Relaxed structures from a DFT study of pyridine adsorbed on hydroxylated β-Ga2O3(010), with 5.8 terminal OH and 5.8 bridging OH per nm²

They can include metastable forms and reference structures, such as a clean host or a free molecule. Learned potentials proposed many of the starting structures, and made any amorphous part.

A slab (C5Ga48H37NO88), relaxed in r2SCAN+rVV10 with the first 64 atoms held:
179
Lattice="11.595 0 0 -2.9132 11.8541 0 0 0 33" pbc="T T F"
H 0.086 2.013 5
H 5.877 2.017 5.003
H 3.481 5.823 5.08
H 9.279 5.826 5.08
H 0.776 6.104 5.14
H 6.575 6.106 5.142
H 3.143 9.469 5.338
H 8.938 9.467 5.337
O 2.661 6.245 5.365
O 8.458 6.245 5.366
O -0.102 5.953 5.536
O 5.697 5.956 5.538
O 2.764 10.25 5.752
O 8.56 10.249 5.751
O -0.211 1.915 5.909
O 5.583 1.913 5.912
H -0.789 7.461 6.334
H 5.008 7.463 6.335
H 4.661 0.448 6.402
H 10.461 0.448 6.402
H -1.98 11.414 6.382
H 3.818 11.414 6.382
H 4.384 3.201 6.571
H 10.173 3.206 6.567
Ga 0.117 4.928 7.009
Ga 5.914 4.929 7.009
Ga 2.827 6.977 6.999
Ga 8.624 6.977 7
O 1.466 0.061 7.066
O 7.263 0.061 7.067
O -1.32 7.886 7.054
O 4.476 7.888 7.054
O 1.3 11.826 7.138
O 7.098 11.827 7.137
O 1.547 3.789 7.156
O 7.344 3.789 7.156
O 4.306 3.982 7.152
O 10.102 3.982 7.155
O 1.374 8.075 7.207
O 7.172 8.075 7.207
Ga 1.709 9.922 7.244
Ga 7.506 9.922 7.244
Ga 1.116 1.959 7.26
Ga 6.912 1.959 7.261
Ga 2.921 4.041 8.534
Ga 8.717 4.042 8.535
Ga 4.236 1.048 8.644
Ga 10.034 1.049 8.644
O 2.686 2.036 8.598
O 8.483 2.036 8.598
O 0.06 5.902 8.586
O 5.857 5.903 8.587
O 2.857 5.961 8.554
O 8.654 5.961 8.554
Ga -0.029 7.827 8.558
Ga 5.768 7.827 8.558
O 0.17 9.835 8.603
O 5.967 9.835 8.604
Ga -1.381 10.825 8.586
Ga 4.416 10.825 8.587
O 2.834 9.941 8.747
O 8.632 9.941 8.747
O 0.025 1.931 8.768
O 5.823 1.93 8.769
O 9.945 3.979 10.047
O -1.296 7.883 10.037
O 4.505 7.876 10.04
O 1.544 3.85 10.141
O 7.335 3.85 10.132
O 4.142 3.982 10.069
Ga -0.033 4.832 10.064
Ga 5.754 4.841 10.075
Ga 2.897 6.998 10.073
Ga 8.695 7.003 10.071
O 1.329 8.011 10.135
O 7.127 8.011 10.137
O 4.278 0.045 10.185
O 10.071 0.051 10.189
Ga 1.333 1.878 10.219
Ga 7.125 1.871 10.221
Ga 1.55 9.989 10.209
Ga 7.346 9.995 10.208
O -1.398 11.819 10.153
O 4.393 11.816 10.157
Ga 2.994 4.045 11.618
Ga 8.77 4.046 11.555
O 0.04 5.902 11.563
O 5.832 5.89 11.587
O 2.811 5.965 11.595
O 8.606 5.962 11.591
Ga -0.127 7.816 11.557
Ga 5.677 7.812 11.562
O 0.093 9.796 11.643
O 5.895 9.803 11.64
Ga 4.352 1.067 11.722
Ga 10.152 1.072 11.73
O 0.175 1.925 11.741
O 5.963 1.936 11.744
O 2.777 2.06 11.657
O 8.569 2.062 11.661
O 2.716 9.921 11.735
O 8.512 9.941 11.735
Ga -1.472 10.815 11.704
Ga 4.322 10.805 11.705
O 10.07 4.012 12.996
O -1.413 7.85 13.019
O 4.397 7.876 13.018
O 4.225 4.029 13.102
Ga 0.073 4.88 13.072
Ga 5.827 4.876 13.113
Ga 2.82 6.971 13.127
Ga 8.598 6.96 13.132
O 7.052 7.955 13.147
O 4.283 0.007 13.223
Ga 1.43 1.901 13.249
O 1.622 3.909 13.197
O 7.41 3.911 13.184
O 1.25 7.944 13.161
Ga 1.454 9.946 13.219
Ga 7.248 9.961 13.212
O 10.07 0.031 13.25
Ga 7.203 1.893 13.26
O -1.436 11.825 13.258
O 4.364 11.822 13.254
Ga 8.973 3.994 14.499
Ga -0.285 7.852 14.515
Ga 5.527 7.859 14.52
O 0.026 1.982 14.633
O 2.822 2.117 14.588
O 8.586 2.154 14.628
O 0.103 5.947 14.593
O 5.939 5.981 14.604
O 0.054 9.701 14.586
O 5.864 9.707 14.587
O 5.852 1.931 14.668
Ga 3.109 4.01 14.708
O 8.664 5.902 14.677
O 2.928 5.969 14.683
O 2.753 9.887 14.739
O 8.553 9.863 14.721
Ga 4.244 0.999 14.781
Ga 10.023 1.026 14.81
Ga -1.4 10.796 14.793
Ga 4.406 10.797 14.796
H -0.093 2.801 15.15
H 5.695 2.768 15.168
H -0.381 5.472 15.308
H 5.503 5.47 15.331
H 3.483 6.493 15.335
H 9.206 6.384 15.359
H 8.013 10.25 15.444
H 2.217 10.303 15.456
O 4.696 4.024 15.817
O 10.298 4.053 15.85
O -1.276 7.527 16.056
O 4.503 7.562 16.051
O 10.255 0.029 16.304
O 1.495 11.837 16.273
H -1.676 8.317 16.432
H 4.111 8.359 16.419
O -1.341 11.533 16.442
O 4.584 11.512 16.44
N 1.892 4.032 16.513
H 1.919 1.968 16.601
H 1.754 6.084 16.584
H 6.713 0.159 16.694
H 0.62 11.665 16.657
H 6.458 11.699 16.674
H -2.241 11.786 16.699
H 10.018 3.917 16.758
H 4.516 3.974 16.759
C 1.603 2.866 17.116
C 1.508 5.172 17.107
C 0.908 2.806 18.313
C 0.812 5.191 18.303
H 0.69 1.838 18.746
H 0.51 6.141 18.723
C 0.502 3.986 18.918
H -0.048 3.969 19.852

A slab (C5Ga48H37NO88), relaxed in r2SCAN+rVV10 with the first 64 atoms held:
179
Lattice="11.595 0 0 -2.9132 11.8541 0 0 0 33" pbc="T T F"
H 0.086 2.013 5
H 5.877 2.017 5.003
H 3.481 5.823 5.08
H 9.279 5.826 5.08
H 0.776 6.104 5.14
H 6.575 6.106 5.142
H 3.143 9.469 5.338
H 8.938 9.467 5.337
O 2.661 6.245 5.365
O 8.458 6.245 5.366
O -0.102 5.953 5.536
O 5.697 5.956 5.538
O 2.764 10.25 5.752
O 8.56 10.249 5.751
O -0.211 1.915 5.909
O 5.583 1.913 5.912
H -0.789 7.461 6.334
H 5.008 7.463 6.335
H 4.661 0.448 6.402
H 10.461 0.448 6.402
H -1.98 11.414 6.382
H 3.818 11.414 6.382
H 4.384 3.201 6.571
H 10.173 3.206 6.567
Ga 0.117 4.928 7.009
Ga 5.914 4.929 7.009
Ga 2.827 6.977 6.999
Ga 8.624 6.977 7
O 1.466 0.061 7.066
O 7.263 0.061 7.067
O -1.32 7.886 7.054
O 4.476 7.888 7.054
O 1.3 11.826 7.138
O 7.098 11.827 7.137
O 1.547 3.789 7.156
O 7.344 3.789 7.156
O 4.306 3.982 7.152
O 10.102 3.982 7.155
O 1.374 8.075 7.207
O 7.172 8.075 7.207
Ga 1.709 9.922 7.244
Ga 7.506 9.922 7.244
Ga 1.116 1.959 7.26
Ga 6.912 1.959 7.261
Ga 2.921 4.041 8.534
Ga 8.717 4.042 8.535
Ga 4.236 1.048 8.644
Ga 10.034 1.049 8.644
O 2.686 2.036 8.598
O 8.483 2.036 8.598
O 0.06 5.902 8.586
O 5.857 5.903 8.587
O 2.857 5.961 8.554
O 8.654 5.961 8.554
Ga -0.029 7.827 8.558
Ga 5.768 7.827 8.558
O 0.17 9.835 8.603
O 5.967 9.835 8.604
Ga -1.381 10.825 8.586
Ga 4.416 10.825 8.587
O 2.834 9.941 8.747
O 8.632 9.941 8.747
O 0.025 1.931 8.768
O 5.823 1.93 8.769
O 9.945 3.979 10.047
O -1.296 7.883 10.037
O 4.506 7.876 10.041
O 1.544 3.849 10.141
O 7.336 3.85 10.133
O 4.143 3.982 10.069
Ga -0.032 4.832 10.064
Ga 5.755 4.84 10.075
Ga 2.898 6.998 10.073
Ga 8.695 7.002 10.071
O 1.329 8.01 10.135
O 7.127 8.011 10.137
O 4.279 0.045 10.185
O 10.072 0.051 10.189
Ga 1.333 1.878 10.219
Ga 7.125 1.871 10.221
Ga 1.55 9.989 10.209
Ga 7.347 9.994 10.208
O -1.397 11.819 10.153
O 4.393 11.816 10.157
Ga 2.995 4.045 11.618
Ga 8.771 4.046 11.556
O 0.041 5.902 11.563
O 5.833 5.89 11.587
O 2.811 5.965 11.595
O 8.607 5.962 11.591
Ga -0.127 7.816 11.557
Ga 5.677 7.812 11.562
O 0.094 9.795 11.643
O 5.896 9.803 11.64
Ga 4.354 1.067 11.722
Ga 10.153 1.071 11.731
O 0.175 1.925 11.742
O 5.964 1.936 11.744
O 2.778 2.06 11.656
O 8.57 2.062 11.661
O 2.717 9.921 11.734
O 8.512 9.941 11.735
Ga -1.471 10.814 11.704
Ga 4.322 10.805 11.705
O 10.072 4.012 12.997
O -1.412 7.85 13.02
O 4.397 7.875 13.018
O 4.227 4.03 13.102
Ga 0.075 4.88 13.072
Ga 5.828 4.876 13.113
Ga 2.821 6.969 13.128
Ga 8.598 6.96 13.133
O 7.052 7.954 13.147
O 4.285 0.006 13.223
Ga 1.431 1.9 13.249
O 1.623 3.908 13.196
O 7.412 3.911 13.185
O 1.251 7.944 13.161
Ga 1.456 9.945 13.219
Ga 7.249 9.96 13.213
O 10.072 0.031 13.251
Ga 7.205 1.893 13.26
O -1.435 11.824 13.258
O 4.365 11.822 13.254
Ga 8.976 3.993 14.501
Ga -0.284 7.851 14.515
Ga 5.526 7.859 14.52
O 0.031 1.98 14.635
O 2.825 2.116 14.585
O 8.589 2.154 14.629
O 0.105 5.946 14.594
O 5.939 5.981 14.605
O 0.055 9.7 14.586
O 5.865 9.706 14.587
O 5.855 1.931 14.669
Ga 3.11 4.009 14.707
O 8.666 5.901 14.678
O 2.925 5.968 14.684
O 2.755 9.886 14.739
O 8.554 9.862 14.721
Ga 4.247 0.998 14.779
Ga 10.025 1.027 14.811
Ga -1.399 10.795 14.793
Ga 4.408 10.798 14.796
H -0.083 2.798 15.156
H 5.698 2.768 15.168
H -0.378 5.47 15.309
H 5.503 5.469 15.33
H 3.482 6.491 15.336
H 9.209 6.384 15.36
H 8.014 10.251 15.443
H 2.219 10.302 15.456
O 4.698 4.023 15.816
O 10.302 4.053 15.853
O 4.5 7.562 16.049
O -1.276 7.525 16.056
O 10.257 0.026 16.303
O 1.497 11.837 16.273
H -1.676 8.315 16.432
H 4.102 8.359 16.412
O -1.339 11.532 16.442
O 4.585 11.514 16.44
N 1.899 4.022 16.515
H 1.945 1.958 16.598
H 1.742 6.072 16.592
H 6.716 0.163 16.692
H 0.622 11.663 16.654
H 6.46 11.698 16.674
H -2.239 11.787 16.698
H 10.019 3.929 16.762
H 4.519 3.975 16.758
C 1.635 2.853 17.123
C 1.518 5.158 17.121
C 0.975 2.784 18.339
C 0.855 5.168 18.335
H 0.779 1.813 18.776
H 0.557 6.114 18.767
C 0.575 3.959 18.958
H 0.053 3.935 19.907

A slab (C5Ga48H37NO88), relaxed in r2SCAN+rVV10 with the first 64 atoms held:
179
Lattice="11.595 0 0 -2.9132 11.8541 0 0 0 33" pbc="T T F"
H 0.086 2.013 5
H 5.877 2.017 5.003
H 3.481 5.823 5.08
H 9.279 5.826 5.08
H 0.776 6.104 5.14
H 6.575 6.106 5.142
H 3.143 9.469 5.338
H 8.938 9.467 5.337
O 2.661 6.245 5.365
O 8.458 6.245 5.366
O -0.102 5.953 5.536
O 5.697 5.956 5.538
O 2.764 10.25 5.752
O 8.56 10.249 5.751
O -0.211 1.915 5.909
O 5.583 1.913 5.912
H -0.789 7.461 6.334
H 5.008 7.463 6.335
H 4.661 0.448 6.402
H 10.461 0.448 6.402
H -1.98 11.414 6.382
H 3.818 11.414 6.382
H 4.384 3.201 6.571
H 10.173 3.206 6.567
Ga 0.117 4.928 7.009
Ga 5.914 4.929 7.009
Ga 2.827 6.977 6.999
Ga 8.624 6.977 7
O 1.466 0.061 7.066
O 7.263 0.061 7.067
O -1.32 7.886 7.054
O 4.476 7.888 7.054
O 1.3 11.826 7.138
O 7.098 11.827 7.137
O 1.547 3.789 7.156
O 7.344 3.789 7.156
O 4.306 3.982 7.152
O 10.102 3.982 7.155
O 1.374 8.075 7.207
O 7.172 8.075 7.207
Ga 1.709 9.922 7.244
Ga 7.506 9.922 7.244
Ga 1.116 1.959 7.26
Ga 6.912 1.959 7.261
Ga 2.921 4.041 8.534
Ga 8.717 4.042 8.535
Ga 4.236 1.048 8.644
Ga 10.034 1.049 8.644
O 2.686 2.036 8.598
O 8.483 2.036 8.598
O 0.06 5.902 8.586
O 5.857 5.903 8.587
O 2.857 5.961 8.554
O 8.654 5.961 8.554
Ga -0.029 7.827 8.558
Ga 5.768 7.827 8.558
O 0.17 9.835 8.603
O 5.967 9.835 8.604
Ga -1.381 10.825 8.586
Ga 4.416 10.825 8.587
O 2.834 9.941 8.747
O 8.632 9.941 8.747
O 0.025 1.931 8.768
O 5.823 1.93 8.769
O -1.293 7.879 10.04
O 4.506 7.877 10.04
O 1.543 3.852 10.141
O 7.337 3.851 10.135
O 4.142 3.984 10.07
O 9.945 3.982 10.051
Ga -0.033 4.839 10.074
Ga 5.756 4.84 10.077
Ga 2.899 6.998 10.072
Ga 8.695 7 10.071
O 1.33 8.008 10.138
O 7.126 8.009 10.135
O -1.399 11.824 10.147
O 4.278 0.045 10.185
O 10.073 0.049 10.185
Ga 1.331 1.884 10.216
Ga 7.124 1.874 10.222
Ga 1.551 9.987 10.21
Ga 7.343 9.991 10.204
O 4.392 11.818 10.155
Ga 8.776 4.046 11.568
Ga 2.995 4.052 11.621
O 0.038 5.895 11.584
O 5.831 5.887 11.59
O 2.811 5.969 11.595
O 8.61 5.962 11.592
Ga -0.125 7.809 11.562
Ga 5.675 7.809 11.562
O 0.099 9.792 11.64
O 5.893 9.806 11.634
Ga 4.357 1.068 11.72
Ga 10.149 1.072 11.721
O 0.169 1.935 11.746
O 5.966 1.938 11.748
O 2.779 2.061 11.653
O 8.568 2.061 11.656
O 2.715 9.924 11.739
O 8.511 9.937 11.726
Ga -1.47 10.803 11.683
Ga 4.32 10.809 11.704
O 10.069 3.987 13.009
O -1.414 7.873 13.016
O 4.391 7.884 13.014
O 4.225 4.025 13.107
Ga 0.065 4.865 13.1
Ga 5.83 4.87 13.117
Ga 2.817 6.974 13.127
Ga 8.598 6.976 13.123
O 7.045 7.962 13.134
O 4.288 0.012 13.225
O 10.08 0.028 13.238
Ga 1.443 1.907 13.222
O 1.626 3.908 13.193
O 7.413 3.905 13.198
O 1.246 7.947 13.175
Ga 1.453 9.949 13.224
Ga 7.241 9.957 13.199
O -1.416 11.823 13.223
Ga 7.22 1.899 13.262
O 4.372 11.827 13.252
Ga 8.982 4.011 14.537
Ga -0.297 7.846 14.522
Ga 5.517 7.863 14.519
O 2.813 2.118 14.6
O 8.627 2.152 14.618
O 0.061 5.935 14.614
O 5.928 5.99 14.598
O 0.05 9.708 14.597
O 5.865 9.708 14.585
O 0.1 1.948 14.722
O 5.873 1.922 14.683
Ga 3.108 4.016 14.717
O 8.645 5.927 14.653
O 2.917 5.971 14.681
O 2.754 9.902 14.745
O 8.551 9.861 14.718
Ga 4.252 1.011 14.776
Ga 10.047 1.023 14.796
Ga -1.408 10.795 14.751
Ga 4.411 10.805 14.794
H 5.711 2.764 15.176
H -0.467 5.453 15.311
H 5.505 5.474 15.327
H 3.465 6.498 15.338
H 0.651 1.571 15.433
H 9.162 6.391 15.362
H 8 10.259 15.427
H 2.22 10.318 15.462
O 4.713 4.014 15.804
O 10.082 4.277 16.009
O 4.485 7.568 16.043
O -1.287 7.565 16.064
O 10.258 0.015 16.293
H 10.552 3.482 16.277
O -1.439 11.745 16.308
O 1.473 11.847 16.272
H -1.712 8.358 16.402
H 4.089 8.362 16.413
O 4.612 11.524 16.434
H 1.611 6.101 16.504
N 1.943 4.074 16.552
H 0.596 11.665 16.64
H 6.789 0.246 16.671
H -2.332 11.693 16.688
H 6.453 11.705 16.656
H 2.199 2.038 16.789
H 4.548 3.997 16.75
C 1.445 5.203 17.077
C 1.772 2.928 17.232
C 0.724 5.222 18.259
C 1.064 2.867 18.42
H 0.31 6.158 18.607
H 0.942 1.911 18.912
C 0.518 4.033 18.939
H -0.06 4.013 19.855
